Relaxed crystal structures

SrY2BiSe6 (P63/mcm), relaxed in r2SCAN:
{"group": "P6_3/mcm", "cell": {"a": 7.082, "c": 14.967}, "sites": [["Sr", "2a", 0, 0, 0.25], ["Y", "4d", "1/3", "2/3", 0], ["Bi", "2b", 0, 0, 0], ["Se", "12k", 0.3335, 0, 0.1094]]}

SrY2BiSe6 (P21/c), relaxed in r2SCAN:
{"group": "P2_1/c", "cell": {"a": 4.171, "b": 15.016, "c": 17.223, "beta": 93.31}, "sites": [["Sr", "4e", 0.7782, 0.7166, 0.8277], ["Y", "4e", 0.7099, 0.6208, 0.0928], ["Y", "4e", 0.2056, 0.9839, 0.7948], ["Bi", "4e", 0.2533, 0.8786, 0.0259], ["Se", "4e", 0.6779, 0.0552, 0.7041], ["Se", "4e", 0.7274, 0.9161, 0.8946], ["Se", "4e", 0.7727, 0.8416, 0.1291], ["Se", "4e", 0.2346, 0.8276, 0.7094], ["Se", "4e", 0.2506, 0.7077, 0.9798], ["Se", "4e", 0.1765, 0.4858, 0.0575]]}

SrY2BiSe6 (P2/m), relaxed in r2SCAN:
{"group": "P2/m", "cell": {"a": 7.327, "b": 4.212, "c": 20.484, "beta": 101.32}, "sites": [["Y", "1a", 0, 0, 0], ["Y", "1e", 0.5, 0.5, 0], ["Se", "2m", 0.7117, 0, 0.0796], ["Se", "2n", 0.21, 0.5, 0.0764], ["Sr", "2n", 0.9445, 0.5, 0.1763], ["Se", "2m", 0.1301, 0, 0.2761], ["Se", "2n", 0.6682, 0.5, 0.2762], ["Y", "2m", 0.8608, 0, 0.3589], ["Bi", "2n", 0.4027, 0.5, 0.3532], ["Se", "2m", 0.5788, 0, 0.4308], ["Se", "2n", 0.053, 0.5, 0.448]]}

SrY2Se4 (P2/m), relaxed in r2SCAN:
{"group": "P2/m", "cell": {"a": 7.068, "b": 4.185, "c": 7.546, "beta": 107.54}, "sites": [["Y", "1a", 0, 0, 0], ["Y", "1e", 0.5, 0.5, 0], ["Sr", "1f", 0, 0.5, 0.5], ["Se", "2m", 0.7374, 0, 0.2277], ["Se", "2n", 0.2375, 0.5, 0.2181]]}

SrY2BiSe6 (P-1), relaxed in r2SCAN:
{"group": "P-1", "cell": {"a": 7.094, "b": 4.188, "c": 83.139, "alpha": 90.09, "beta": 92.15, "gamma": 89.9}, "sites": [["Y", "1a", 0, 0, 0], ["Y", "1e", 0.5, 0.5, 0], ["Se", "2i", 0.6732, 0.0005, 0.0197], ["Se", "2i", 0.1757, 0.5003, 0.0188], ["Sr", "2i", 0.8587, 0.5008, 0.0432], ["Se", "2i", 0.0441, 0.0012, 0.0668], ["Se", "2i", 0.5416, 0.5014, 0.0676], ["Y", "2i", 0.7174, 0.0017, 0.0864], ["Y", "2i", 0.2173, 0.5017, 0.0864], ["Se", "2i", 0.3905, 0.0022, 0.1061], ["Se", "2i", 0.8931, 0.502, 0.1053], ["Sr", "2i", 0.576, 0.5025, 0.1296], ["Se", "2i", 0.7615, 0.0029, 0.1532], ["Se", "2i", 0.259, 0.5031, 0.154], ["Y", "2i", 0.4347, 0.0034, 0.1729], ["Y", "2i", 0.9347, 0.5034, 0.1728], ["Se", "2i", 0.1079, 0.0039, 0.1925], ["Se", "2i", 0.6105, 0.5037, 0.1917], ["Sr", "2i", 0.2934, 0.5043, 0.216], ["Se", "2i", 0.4784, 0.0047, 0.2396], ["Se", "2i", 0.9768, 0.5049, 0.2405], ["Y", "2i", 0.152, 0.0052, 0.2593], ["Y", "2i", 0.6523, 0.5052, 0.2593], ["Se", "2i", 0.8245, 0.0057, 0.2789], ["Se", "2i", 0.3283, 0.5055, 0.2782], ["Sr", "2i", 1.0123, 0.5061, 0.3025], ["Se", "2i", 0.1706, 0.0064, 0.3264], ["Se", "2i", 0.679, 0.5074, 0.3263], ["Bi", "2i", 0.8466, 0.0074, 0.3448], ["Bi", "2i", 0.3521, 0.5072, 0.35], ["Se", "2i", 0.5165, 0.0072, 0.3687], ["Se", "2i", 0.0314, 0.5083, 0.3689], ["Y", "2i", 0.1904, 0.0086, 0.3912], ["Se", "2i", 0.8834, 0.0099, 0.4097], ["Se", "2i", 0.3692, 0.5087, 0.4081], ["Bi", "2i", 0.5484, 0.01, 0.435], ["Bi", "2i", 0.0506, 0.5102, 0.4314], ["Se", "2i", 0.2258, 0.0103, 0.4519], ["Se", "2i", 0.7246, 0.5103, 0.4522], ["Se", "2i", 0.8838, 0.8715, 0.49], ["Se", "2i", 0.6079, 0.1463, 0.4907]]}

SrY2BiSe6 (P1), relaxed in r2SCAN:
{"group": "P1", "cell": {"a": 7.122, "b": 4.188, "c": 82.481, "alpha": 90.16, "beta": 91.84, "gamma": 89.91}, "sites": [["Se", "1a", 0.773, 0, 0.046], ["Se", "1a", 0.2757, 0.4999, 0.0457], ["Bi", "1a", 0.4506, 0.0008, 0.0629], ["Bi", "1a", 0.948, 0.4999, 0.0667], ["Se", "1a", 0.1132, 0.0013, 0.0884], ["Se", "1a", 0.6303, 0.5021, 0.0901], ["Y", "1a", 0.8053, 0.0028, 0.1071], ["Se", "1a", 0.5062, 0.0042, 0.1312], ["Se", "1a", 0.9778, 0.5037, 0.1295], ["Y", "1a", 0.1721, 0.0047, 0.1487], ["Y", "1a", 0.6601, 0.505, 0.1507], ["Se", "1a", 0.8506, 0.0059, 0.1696], ["Se", "1a", 0.3271, 0.5055, 0.168], ["Sr", "1a", 0.0209, 0.5069, 0.1936], ["Se", "1a", 0.2062, 0.0078, 0.2172], ["Se", "1a", 0.7027, 0.5081, 0.2179], ["Y", "1a", 0.8778, 0.0088, 0.237], ["Y", "1a", 0.378, 0.5088, 0.2371], ["Se", "1a", 0.5508, 0.0098, 0.2567], ["Se", "1a", 0.0522, 0.5096, 0.2558], ["Sr", "1a", 0.7348, 0.5108, 0.2807], ["Se", "1a", 0.9191, 0.0118, 0.3041], ["Se", "1a", 0.4166, 0.512, 0.305], ["Y", "1a", 0.5913, 0.0128, 0.324], ["Y", "1a", 0.0916, 0.5128, 0.324], ["Se", "1a", 0.2639, 0.0138, 0.3437], ["Se", "1a", 0.7659, 0.5135, 0.3428], ["Sr", "1a", 0.4482, 0.5148, 0.3676], ["Se", "1a", 0.6324, 0.0158, 0.3911], ["Se", "1a", 0.1299, 0.516, 0.3919], ["Y", "1a", 0.3046, 0.0168, 0.411], ["Y", "1a", 0.805, 0.5168, 0.411], ["Se", "1a", 0.9772, 0.0178, 0.4307], ["Se", "1a", 0.4793, 0.5175, 0.4298], ["Sr", "1a", 0.1615, 0.5188, 0.4546], ["Se", "1a", 0.3457, 0.0197, 0.4781], ["Se", "1a", 0.8433, 0.52, 0.4789], ["Y", "1a", 0.018, 0.0207, 0.4979], ["Y", "1a", 0.5183, 0.5207, 0.498], ["Se", "1a", 0.6906, 0.0217, 0.5177], ["Se", "1a", 0.1926, 0.5215, 0.5168], ["Sr", "1a", 0.8749, 0.5227, 0.5416], ["Se", "1a", 0.0591, 0.0237, 0.565], ["Se", "1a", 0.5566, 0.524, 0.5659], ["Y", "1a", 0.7313, 0.0247, 0.5849], ["Y", "1a", 0.2317, 0.5247, 0.5849], ["Se", "1a", 0.4039, 0.0257, 0.6046], ["Se", "1a", 0.906, 0.5254, 0.6038], ["Sr", "1a", 0.5883, 0.5267, 0.6286], ["Se", "1a", 0.7721, 0.0277, 0.652], ["Se", "1a", 0.2705, 0.5279, 0.6529], ["Y", "1a", 0.4447, 0.0287, 0.6719], ["Y", "1a", 0.9453, 0.5287, 0.6719], ["Se", "1a", 0.1165, 0.0297, 0.6916], ["Se", "1a", 0.62, 0.5294, 0.6908], ["Sr", "1a", 0.3027, 0.5307, 0.7156], ["Se", "1a", 0.4628, 0.0316, 0.7393], ["Se", "1a", 1.0027, 0.5322, 0.7414], ["Y", "1a", 0.1554, 0.0328, 0.7596], ["Sr", "1a", 0.6563, 0.5325, 0.7596], ["Se", "1a", 0.8454, 0.0338, 0.7826], ["Se", "1a", 0.3191, 0.5336, 0.7819], ["Bi", "1a", 0.5034, 0.0345, 0.8068], ["Bi", "1a", 1.0065, 0.5345, 0.8061], ["Se", "1a", 0.1808, 0.0354, 0.8251], ["Se", "1a", 0.6738, 0.5353, 0.825], ["Se", "1a", 0.5336, 0.0385, 0.8649], ["Se", "1a", 0.0328, 0.5385, 0.8648], ["Bi", "1a", 0.2048, 0.0396, 0.8837], ["Bi", "1a", 0.7053, 0.5395, 0.8837], ["Se", "1a", 0.8784, 0.0402, 0.9073], ["Se", "1a", 0.3772, 0.54, 0.9072], ["Bi", "1a", 0.5493, 0.0417, 0.931], ["Bi", "1a", 0.0507, 0.5415, 0.931], ["Se", "1a", 0.2225, 0.0421, 0.9499], ["Se", "1a", 0.7219, 0.5418, 0.9497], ["Se", "1a", 0.8665, 0.9022, 0.9889], ["Se", "1a", 0.5902, 0.1761, 0.9876], ["Se", "1a", 0.0985, 0.1517, 0.0091], ["Se", "1a", 0.3687, 0.8732, 0.0055]]}

SrY2BiSe6 (Pc), relaxed in r2SCAN:
{"group": "Pc", "cell": {"a": 7.188, "b": 19.711, "c": 8.324, "beta": 106.84}, "sites": [["Sr", "2a", 0, 0.007, 0], ["Sr", "2a", 0.4527, 0.3519, 0.6113], ["Y", "2a", 0.4833, 0.1335, 0.3707], ["Y", "2a", 0.9421, 0.227, 0.2328], ["Y", "2a", 0.9555, 0.223, 0.7387], ["Y", "2a", 0.9702, 0.5002, 0.24], ["Bi", "2a", 0.3655, 0.3729, 0.0889], ["Bi", "2a", 0.498, 0.1262, 0.873], ["Se", "2a", 0.1147, 0.3554, 0.7745], ["Se", "2a", 0.1165, 0.3565, 0.2788], ["Se", "2a", 0.2078, 0.1734, 0.0566], ["Se", "2a", 0.2168, 0.1799, 0.5466], ["Se", "2a", 0.2592, 0.4968, 0.562], ["Se", "2a", 0.319, 0.0034, 0.3303], ["Se", "2a", 0.6901, 0.2625, 0.9167], ["Se", "2a", 0.6897, 0.2618, 0.4253], ["Se", "2a", 0.7153, 0.4403, 0.9305], ["Se", "2a", 0.7147, 0.4384, 0.4213], ["Se", "2a", 0.7593, 0.096, 0.1948], ["Se", "2a", 0.762, 0.094, 0.6835]]}

Sr2LaY3Bi2Se12 (Pc), relaxed in r2SCAN:
{"group": "Pc", "cell": {"a": 7.243, "b": 19.704, "c": 8.429, "beta": 106.91}, "sites": [["Sr", "2a", 0, 0.0073, 0], ["Sr", "2a", 0.4517, 0.349, 0.6104], ["Y", "2a", 0.4805, 0.133, 0.3698], ["Y", "2a", 0.9397, 0.2249, 0.2315], ["Y", "2a", 0.9541, 0.2203, 0.7386], ["La", "2a", 0.9709, 0.5006, 0.2396], ["Bi", "2a", 0.3693, 0.3723, 0.0896], ["Bi", "2a", 0.4957, 0.1258, 0.8721], ["Se", "2a", 0.1229, 0.3508, 0.778], ["Se", "2a", 0.1236, 0.3523, 0.2784], ["Se", "2a", 0.2031, 0.1702, 0.056], ["Se", "2a", 0.2131, 0.1774, 0.5446], ["Se", "2a", 0.2748, 0.4966, 0.5653], ["Se", "2a", 0.3149, 0.0031, 0.3291], ["Se", "2a", 0.6935, 0.2618, 0.9166], ["Se", "2a", 0.6921, 0.2603, 0.4264], ["Se", "2a", 0.7009, 0.4398, 0.9258], ["Se", "2a", 0.7008, 0.4382, 0.4182], ["Se", "2a", 0.7527, 0.0952, 0.1922], ["Se", "2a", 0.7554, 0.0929, 0.6825]]}

SrLaYBiSe6 (P21/c), relaxed in r2SCAN:
{"group": "P2_1/c", "cell": {"a": 4.252, "b": 15.121, "c": 17.319, "beta": 93.05}, "sites": [["Sr", "4e", 0.7542, 0.7173, 0.8295], ["La", "4e", 0.7071, 0.6267, 0.0947], ["Y", "4e", 0.2071, 0.9843, 0.7967], ["Bi", "4e", 0.2524, 0.8794, 0.0246], ["Se", "4e", 0.6802, 0.0519, 0.7067], ["Se", "4e", 0.7254, 0.9203, 0.8976], ["Se", "4e", 0.7677, 0.8426, 0.1271], ["Se", "4e", 0.2288, 0.8231, 0.7195], ["Se", "4e", 0.2402, 0.7107, 0.9745], ["Se", "4e", 0.1727, 0.485, 0.0562]]}
